Relaxed structures: R-3c AlF3(10-14) on Cmcm Sr2Ta2O7(010)

2 cells of AlF3(10-14) on 3 of Sr2Ta2O7(010), with [20-2-1] along [10-1]; the film is strained by +1.9% and −0.3% in the plane and −0.7% along its normal. The learned potential PET-MAD placed the film on the substrate, for up to three pairs of terminations. DFT then relaxed up to 6 Å on each side of the interface, with the rest of the substrate held and the rest of the film rigid, and the same atoms of each slab alone.

The interface (32 Al, 96 F, 84 O, 24 Sr and 24 Ta atoms), relaxed in r2SCAN+rVV10:
260
Lattice="3.9549 5.6893 0 -7.9098 5.6893 0 0 0 60.48" pbc="T T F"
O -1.976 2.858 7.428
O 1.979 2.858 7.428
O -5.932 5.657 7.44
O -1.977 5.657 7.44
O 1.978 5.657 7.44
O -1.976 8.547 7.428
Sr -3.955 4.257 7.934
Sr 0 4.257 7.934
Sr -3.955 9.946 7.934
Ta -5.931 7.107 8.547
Ta -1.976 7.107 8.547
Ta 1.979 7.107 8.547
O 0 1.422 8.91
O -3.955 7.112 8.91
O 0 7.112 8.91
O -1.98 2.824 10.269
O -5.933 5.72 10.277
O -1.978 5.72 10.277
O 1.977 5.72 10.277
O -5.935 8.513 10.269
O -1.98 8.513 10.269
Sr 0.005 1.424 11.514
Ta -5.928 4.268 11.501
Ta -1.973 4.268 11.501
Ta 1.982 4.268 11.501
Sr -3.95 7.113 11.514
Sr 0.005 7.113 11.514
O -3.955 4.267 11.71
O 0 4.267 11.71
O -3.955 9.956 11.71
O -1.977 2.845 12.991
O 1.977 2.845 12.991
O -5.932 5.689 12.991
O -1.977 5.689 12.991
O 1.977 5.689 12.991
O -1.977 8.534 12.991
O 0 1.422 14.273
O -3.955 7.112 14.273
O 0 7.112 14.273
Sr -3.955 4.267 14.446
Sr 0 4.267 14.446
Sr -3.955 9.956 14.446
Ta -1.977 1.422 14.488
Ta -5.932 7.112 14.488
Ta -1.977 7.112 14.488
O -1.977 2.893 15.696
O 1.977 2.893 15.696
O -5.932 5.641 15.696
O -1.977 5.641 15.696
O 1.977 5.641 15.696
O -1.977 8.582 15.696
O -3.955 4.267 17.056
O 0 4.267 17.056
O -3.955 9.956 17.056
Ta -5.932 4.267 17.342
Ta -1.977 4.267 17.342
Ta 1.977 4.267 17.342
O -1.977 2.907 18.613
O 1.977 2.907 18.613
O -5.932 5.627 18.613
O -1.977 5.627 18.613
O 1.977 5.627 18.613
O -1.977 8.596 18.613
Sr 0 1.422 18.779
Sr -3.955 7.112 18.779
Sr 0 7.112 18.779
Sr -5.932 4.267 20.796
Sr -1.977 4.267 20.796
Sr 1.977 4.267 20.796
O 0 0.062 20.962
O 0 2.783 20.962
O -3.955 5.751 20.962
O 0 5.751 20.962
O -3.955 8.472 20.962
O 0 8.472 20.962
Ta 0 1.422 22.233
Ta -3.955 7.112 22.233
Ta 0 7.112 22.233
O -1.977 1.422 22.519
O -5.932 7.112 22.519
O -1.977 7.112 22.519
O 0 0.048 23.879
O 0 2.796 23.879
O -3.955 5.737 23.879
O 0 5.737 23.879
O -3.955 8.486 23.879
O 0 8.486 23.879
Sr -1.977 1.422 25.129
Ta -3.955 4.267 25.087
Ta 0 4.267 25.087
Sr -5.932 7.112 25.129
Sr -1.977 7.112 25.129
Ta -3.955 9.956 25.087
O -5.932 4.267 25.302
O -1.977 4.267 25.302
O 1.977 4.267 25.302
O 0 0 26.584
O -3.955 2.845 26.584
O 0 2.845 26.584
O -3.955 5.689 26.584
O 0 5.689 26.584
O -3.955 8.534 26.584
O -5.936 7.107 27.828
O -1.959 1.423 27.896
O -1.983 7.131 27.926
Sr -1.991 4.295 28.004
Ta 0.016 1.461 28.056
Sr 1.986 4.299 28.079
Ta -3.972 7.11 28.091
Ta -0.006 7.137 28.089
Sr -1.997 9.947 28.078
O -4.065 5.551 29.146
O 0.087 2.964 29.187
O 0.095 5.708 29.342
O -3.869 2.822 29.377
O -7.862 5.755 29.419
O -4.073 8.523 29.381
O -1.991 4.433 30.462
O 1.99 4.413 30.733
O -1.972 9.772 30.67
Ta -0.101 4.338 30.997
Ta -3.907 4.42 30.997
Ta -3.924 10.027 31.087
Sr 1.848 7.043 31.19
Sr -6.018 7.365 31.371
O -0.274 2.714 31.708
O -4.014 6.041 31.691
O -7.632 5.711 32.292
O -4.118 8.67 32.342
O -3.562 3.15 32.371
O -0.188 5.529 32.412
Sr -1.94 7.639 32.361
F 1.565 3.291 33.309
F 1.931 7.005 33.436
F -1.95 9.908 33.381
F -2.421 5.78 33.57
F -5.551 6.748 33.863
Al -2.873 2.647 34.173
F -1.392 3.691 34.157
Al -0.865 5.409 34.241
Al -6.862 5.479 34.152
Al -4.945 8.502 34.188
F -0.416 7.245 34.275
F -4.311 10.131 34.445
F -3.447 7.802 34.987
F 0.137 1.067 35.076
F -3.797 3.886 35.095
F 0.608 4.989 35.119
F -6.126 4.92 35.699
F -2.276 1.952 35.758
F -1.694 5.842 35.827
F -5.768 8.649 35.762
Al -0.795 1.409 36.62
F -0.194 3.108 36.633
Al -4.722 4.278 36.615
F -4.1 5.958 36.603
Al -2.737 7.087 36.619
F -1.43 8.296 36.565
Al 1.203 4.232 36.661
F 2.572 5.394 36.659
F -3.32 3.735 37.607
F 0.251 5.421 37.626
F -7.275 6.58 37.605
F -3.724 8.277 37.581
F -5.646 4.634 38.129
F -1.692 1.776 38.153
F 1.833 3.478 38.159
F -2.117 6.366 38.161
Al -2.665 2.956 39.109
F -1.286 4.103 39.113
Al -6.62 5.8 39.109
Al -0.687 5.802 39.111
F -5.24 6.948 39.113
F -0.095 7.505 39.091
Al -4.642 8.646 39.111
F -4.05 10.349 39.091
F 0.327 1.275 40.096
F -3.628 4.12 40.096
F 0.737 5.286 40.102
F -3.218 8.131 40.102
F -2.025 2.172 40.598
F -5.98 5.017 40.598
F -1.633 6.165 40.6
F -5.588 9.01 40.6
Al -0.605 1.652 41.589
F -0.013 3.355 41.569
Al -4.56 4.497 41.589
Al 1.371 4.495 41.587
F 2.751 5.643 41.591
F -3.968 6.199 41.569
Al -2.584 7.34 41.587
F -1.204 8.487 41.591
F -3.136 3.981 42.58
F 0.408 5.659 42.574
F -7.091 6.826 42.58
F -3.546 8.504 42.574
F -1.551 2.016 43.078
F 2.011 3.712 43.076
F -5.506 4.86 43.078
F -1.944 6.557 43.076
F 0.068 7.739 44.047
F -3.887 10.584 44.047
Al -2.502 3.19 44.065
F -1.123 4.338 44.069
Al -6.457 6.035 44.065
Al -0.524 6.036 44.068
F -5.078 7.182 44.069
Al -4.479 8.881 44.068
F 0.49 1.509 45.052
F -3.465 4.354 45.052
F 0.9 5.521 45.059
F -3.055 8.366 45.059
F -1.862 2.407 45.554
F -5.817 5.252 45.554
F -1.47 6.4 45.556
F -5.425 9.245 45.556
Al -0.442 1.886 46.546
F 0.15 3.589 46.525
Al -4.397 4.731 46.546
Al 1.534 4.73 46.543
F 2.914 5.877 46.548
F -3.805 6.434 46.525
Al -2.421 7.574 46.543
F -1.041 8.722 46.548
F -2.976 4.22 47.546
F 0.574 5.914 47.529
F -6.931 7.065 47.546
F -3.381 8.758 47.529
F -1.368 2.245 48.05
F 2.162 3.948 48.047
F -5.323 5.09 48.05
F -1.793 6.793 48.047
Al -2.327 3.412 49.03
F -0.953 4.572 49.008
Al -6.282 6.256 49.03
Al -0.376 6.279 49.023
F -4.908 7.417 49.008
F 0.226 7.979 48.991
Al -4.331 9.123 49.023
F -3.729 10.823 48.991
F 0.739 1.751 50.018
F -3.216 4.596 50.018
F 1.037 5.819 49.999
F -2.918 8.664 49.999
F -1.738 2.651 50.57
F -5.693 5.496 50.57
F -1.26 6.618 50.572
F -5.214 9.463 50.572
F 0.331 3.805 51.295
F 3.097 6.099 51.309
F -3.624 6.65 51.295
F -0.858 8.943 51.309
Al -0.276 2.108 51.435
Al -4.231 4.953 51.435
Al 1.69 4.978 51.427
Al -2.265 7.822 51.427
F 0.18 1.978 53.013
F -3.775 4.823 53.013
F 1.327 5.442 52.972
F -2.628 8.287 52.972

The strained slab of R-3c AlF3(10-14) alone (32 Al and 96 F atoms), relaxed in r2SCAN+rVV10:
128
Lattice="3.9549 5.6893 0 -7.9098 5.6893 0 0 0 33.6" pbc="T T F"
F -5.426 8.659 6.709
F -2.201 2.052 6.826
F -6.252 4.997 6.76
F -1.68 5.92 6.804
Al -2.746 2.723 8.223
Al -6.725 5.585 8.219
Al -0.878 5.647 8.215
Al -4.796 8.473 8.211
F -1.41 3.923 8.307
F -5.376 6.766 8.34
F -0.227 7.325 8.292
F -4.189 10.164 8.316
F 0.167 1.114 9.063
F -3.77 3.948 9.058
F 0.613 5.088 9.059
F -3.324 7.922 9.072
F 2.121 3.14 9.633
F -6.085 4.757 9.647
F -2.143 1.929 9.679
F -1.816 5.973 9.671
Al -0.713 1.455 10.625
F -0.147 3.164 10.636
Al -4.665 4.295 10.614
Al 1.223 4.327 10.611
F 2.62 5.453 10.647
F -4.097 6.002 10.632
Al -2.729 7.167 10.625
F -1.33 8.293 10.649
F -3.246 3.777 11.583
F 0.265 5.493 11.587
F -7.202 6.623 11.584
F -3.688 8.337 11.588
F -1.651 1.825 12.13
F 1.879 3.531 12.109
F -5.613 4.674 12.115
F -2.083 6.378 12.125
Al -2.631 3.003 13.095
F -1.251 4.15 13.1
Al -6.586 5.848 13.095
Al -0.652 5.849 13.098
F -5.206 6.995 13.1
F -0.06 7.552 13.077
Al -4.607 8.694 13.098
F -4.015 10.396 13.077
F 0.362 1.322 14.082
F -3.593 4.167 14.082
F 0.772 5.333 14.089
F -3.183 8.178 14.089
F -1.99 2.22 14.584
F -5.945 5.064 14.584
F -1.598 6.213 14.586
F -5.553 9.057 14.586
Al -0.571 1.699 15.576
F 0.021 3.402 15.555
Al -4.526 4.544 15.576
Al 1.406 4.542 15.573
F 2.785 5.69 15.578
F -3.934 6.247 15.555
Al -2.549 7.387 15.573
F -1.17 8.534 15.578
F -3.102 4.028 16.567
F 0.443 5.706 16.561
F -7.057 6.873 16.567
F -3.512 8.551 16.561
F -1.517 2.063 17.064
F 2.046 3.759 17.062
F -5.472 4.907 17.064
F -1.909 6.604 17.062
F 0.103 7.786 18.033
F -3.852 10.631 18.033
Al -2.468 3.237 18.052
F -1.088 4.385 18.056
Al -6.423 6.082 18.052
Al -0.489 6.083 18.054
F -5.043 7.229 18.056
Al -4.444 8.928 18.054
F 0.524 1.556 19.039
F -3.43 4.401 19.039
F 0.935 5.568 19.045
F -3.02 8.413 19.045
F -1.828 2.454 19.541
F -5.782 5.299 19.541
F -1.435 6.447 19.542
F -5.39 9.292 19.542
Al -0.408 1.933 20.532
F 0.184 3.636 20.511
Al -4.363 4.778 20.532
Al 1.569 4.777 20.53
F 2.948 5.924 20.534
F -3.771 6.481 20.511
Al -2.386 7.621 20.53
F -1.006 8.769 20.534
F -2.941 4.267 21.532
F 0.608 5.961 21.515
F -6.896 7.112 21.532
F -3.347 8.806 21.515
F -1.333 2.292 22.036
F 2.197 3.995 22.034
F -5.288 5.137 22.036
F -1.758 6.84 22.034
Al -2.292 3.459 23.016
F -0.918 4.619 22.994
Al -6.247 6.304 23.016
Al -0.342 6.326 23.01
F -4.873 7.464 22.994
F 0.26 8.026 22.977
Al -4.297 9.17 23.01
F -3.694 10.87 22.977
F 0.774 1.798 24.004
F -3.181 4.643 24.004
F 1.072 5.866 23.986
F -2.883 8.711 23.986
F -1.704 2.699 24.557
F -5.658 5.543 24.557
F -1.225 6.665 24.559
F -5.18 9.51 24.559
F 0.365 3.853 25.281
F 3.132 6.146 25.295
F -3.59 6.697 25.281
F -0.823 8.99 25.295
Al -0.242 2.155 25.421
Al -4.197 5 25.421
Al 1.724 5.025 25.413
Al -2.231 7.87 25.413
F 0.215 2.025 26.999
F -3.74 4.87 26.999
F 1.362 5.489 26.958
F -2.593 8.334 26.958
